Relaxed surfaces of AlIr2O6 (P42/mnm)

Miller indices refer to the conventional cell with roughly a = 4.5 Å, c = 9.1 Å. A slab's termination, or an adsorbate's site, needn't be the most stable one. Unless it was free, the lattice is the bulk crystal's, which may come from another functional.

A (110) slab (6 Al, 12 Ir and 36 O atoms), relaxed in r2SCAN:
54
Lattice="6.2869 0 0 0 9.1383 0 0 0 23.1054" pbc="T T F"
O 0 0 7.226
O 0 3.037 7.188
O 0 6.101 7.188
O 1.955 1.436 8.316
O 4.332 1.436 8.316
Al 0 4.569 8.262
O 1.924 4.569 8.325
O 4.363 4.569 8.325
O 1.955 7.702 8.316
O 4.332 7.702 8.316
Ir 0 1.552 8.359
Ir 0 7.587 8.359
Ir 3.143 3.014 8.463
Ir 3.143 6.124 8.463
Al 3.143 0 8.559
O 0 0 9.645
O 0 3.102 9.617
O 0 6.036 9.617
O 3.143 0 10.329
O 3.143 3.107 10.348
O 3.143 6.031 10.348
Al 0 0 11.553
O 1.207 1.476 11.553
Ir 3.143 1.545 11.553
O 5.08 1.476 11.553
Ir 0 3.029 11.553
O 1.265 4.569 11.553
Al 3.143 4.569 11.553
O 5.022 4.569 11.553
Ir 0 6.11 11.553
Ir 3.143 7.593 11.553
O 1.207 7.663 11.553
O 5.08 7.663 11.553
O 3.143 0 12.776
O 3.143 3.107 12.757
O 3.143 6.031 12.757
O 0 0 13.461
O 0 3.102 13.488
O 0 6.036 13.488
Al 3.143 0 14.546
Ir 3.143 3.014 14.643
Ir 3.143 6.124 14.643
Ir 0 1.552 14.746
Ir 0 7.587 14.746
O 1.955 1.436 14.789
O 4.332 1.436 14.789
Al 0 4.569 14.843
O 1.924 4.569 14.781
O 4.363 4.569 14.781
O 1.955 7.702 14.789
O 4.332 7.702 14.789
O 0 0 15.879
O 0 3.037 15.917
O 0 6.101 15.917

A (110) slab with H added as an adsorbate (6 Al, 1 H, 12 Ir and 36 O atoms), relaxed in r2SCAN with the first 33 atoms held:
55
Lattice="6.2869 0 0 0 9.1383 0 0 0 23.1054" pbc="T T F"
O 0 3.037 5.938
O 0 6.101 5.938
O 0 0 5.976
Al 0 4.569 7.012
O 1.955 1.436 7.066
O 4.332 1.436 7.066
Ir 0 1.552 7.109
O 1.924 4.569 7.075
O 4.363 4.569 7.075
Ir 0 7.587 7.109
O 1.955 7.702 7.066
O 4.332 7.702 7.066
Ir 3.143 3.014 7.213
Ir 3.143 6.124 7.213
Al 3.143 0 7.309
O 0 0 8.395
O 0 3.102 8.367
O 0 6.036 8.367
O 3.143 0 9.079
O 3.143 3.107 9.098
O 3.143 6.031 9.098
Al 0 0 10.303
O 1.207 1.476 10.303
Ir 3.143 1.545 10.303
O 5.08 1.476 10.303
Ir 0 3.029 10.303
O 1.265 4.569 10.303
Al 3.143 4.569 10.303
O 5.022 4.569 10.303
Ir 0 6.11 10.303
Ir 3.143 7.593 10.303
O 1.207 7.663 10.303
O 5.08 7.663 10.303
O 3.142 0.001 11.529
O 3.138 3.108 11.507
O 3.141 6.032 11.501
O 0.007 6.028 12.237
O 0.008 9.121 12.21
O 0.003 3.083 12.27
Al 3.148 9.126 13.297
Ir 3.153 2.998 13.397
Ir 3.15 6.117 13.385
Ir 0.003 1.488 13.479
Al 0.005 4.603 13.528
O 1.927 4.56 13.528
O 4.371 4.563 13.503
Ir 0.008 7.575 13.496
O 4.34 7.695 13.538
O 1.964 1.423 13.573
O 4.334 1.42 13.554
O 1.962 7.694 13.551
O 6.234 3.117 14.716
O 0.002 6.075 14.667
O 0.001 9.114 14.661
H 0.343 3.05 15.586

A (110) slab with H added as an adsorbate (6 Al, 1 H, 12 Ir and 36 O atoms), relaxed in r2SCAN with the first 33 atoms held:
55
Lattice="6.2869 0 0 0 9.1383 0 0 0 23.1054" pbc="T T F"
O 0 3.037 5.938
O 0 6.101 5.938
O 0 0 5.976
Al 0 4.569 7.012
O 1.955 1.436 7.066
O 4.332 1.436 7.066
Ir 0 1.552 7.109
O 1.924 4.569 7.075
O 4.363 4.569 7.075
Ir 0 7.587 7.109
O 1.955 7.702 7.066
O 4.332 7.702 7.066
Ir 3.143 3.014 7.213
Ir 3.143 6.124 7.213
Al 3.143 0 7.309
O 0 0 8.395
O 0 3.102 8.367
O 0 6.036 8.367
O 3.143 0 9.079
O 3.143 3.107 9.098
O 3.143 6.031 9.098
Al 0 0 10.303
O 1.207 1.476 10.303
Ir 3.143 1.545 10.303
O 5.08 1.476 10.303
Ir 0 3.029 10.303
O 1.265 4.569 10.303
Al 3.143 4.569 10.303
O 5.022 4.569 10.303
Ir 0 6.11 10.303
Ir 3.143 7.593 10.303
O 1.207 7.663 10.303
O 5.08 7.663 10.303
O 3.146 0 11.525
O 3.145 3.105 11.505
O 3.145 6.033 11.505
O 6.281 0 12.236
O 6.274 3.115 12.238
O 6.274 6.024 12.238
Al 3.132 0 13.286
Ir 3.138 3.012 13.389
Ir 3.138 6.126 13.389
O 1.944 1.437 13.531
Ir 6.285 1.578 13.49
O 1.917 4.569 13.523
O 4.355 4.569 13.546
Ir 6.285 7.56 13.49
O 1.944 7.702 13.531
O 4.331 1.425 13.567
Al 6.278 4.569 13.579
O 4.331 7.713 13.567
O 6.286 3.055 14.668
O 6.286 6.083 14.668
O 0.084 0 14.814
H 5.64 0 15.443

A (110) slab with CH3 added as an adsorbate (6 Al, 1 C, 3 H, 12 Ir and 36 O atoms), relaxed in r2SCAN with the first 33 atoms held:
58
Lattice="6.2869 0 0 0 9.1383 0 0 0 23.1054" pbc="T T F"
O 0 3.037 5.938
O 0 6.101 5.938
O 0 0 5.976
Al 0 4.569 7.012
O 1.955 1.436 7.066
O 4.332 1.436 7.066
Ir 0 1.552 7.109
O 1.924 4.569 7.075
O 4.363 4.569 7.075
Ir 0 7.587 7.109
O 1.955 7.702 7.066
O 4.332 7.702 7.066
Ir 3.143 3.014 7.213
Ir 3.143 6.124 7.213
Al 3.143 0 7.309
O 0 0 8.395
O 0 3.102 8.367
O 0 6.036 8.367
O 3.143 0 9.079
O 3.143 3.107 9.098
O 3.143 6.031 9.098
Al 0 0 10.303
O 1.207 1.476 10.303
Ir 3.143 1.545 10.303
O 5.08 1.476 10.303
Ir 0 3.029 10.303
O 1.265 4.569 10.303
Al 3.143 4.569 10.303
O 5.022 4.569 10.303
Ir 0 6.11 10.303
Ir 3.143 7.593 10.303
O 1.207 7.663 10.303
O 5.08 7.663 10.303
O 3.144 0.001 11.531
O 3.142 3.108 11.506
O 3.141 6.031 11.501
O 0.005 6.029 12.236
O 0.002 9.12 12.213
O 0 3.085 12.269
Al 3.149 9.122 13.298
Ir 3.15 2.994 13.396
Ir 3.149 6.113 13.387
Ir 0.002 1.491 13.483
Al 0.003 4.602 13.515
O 1.926 4.554 13.521
O 4.371 4.559 13.508
Ir 0.008 7.574 13.499
O 4.339 7.691 13.543
O 1.961 1.421 13.567
O 4.333 1.42 13.567
O 1.961 7.692 13.551
O 6.262 3.109 14.717
O 0.005 6.066 14.667
O 6.286 9.112 14.666
H 1.607 2.867 15.982
C 0.524 3.048 16.02
H 0.346 4.002 16.517
H 0.061 2.233 16.578
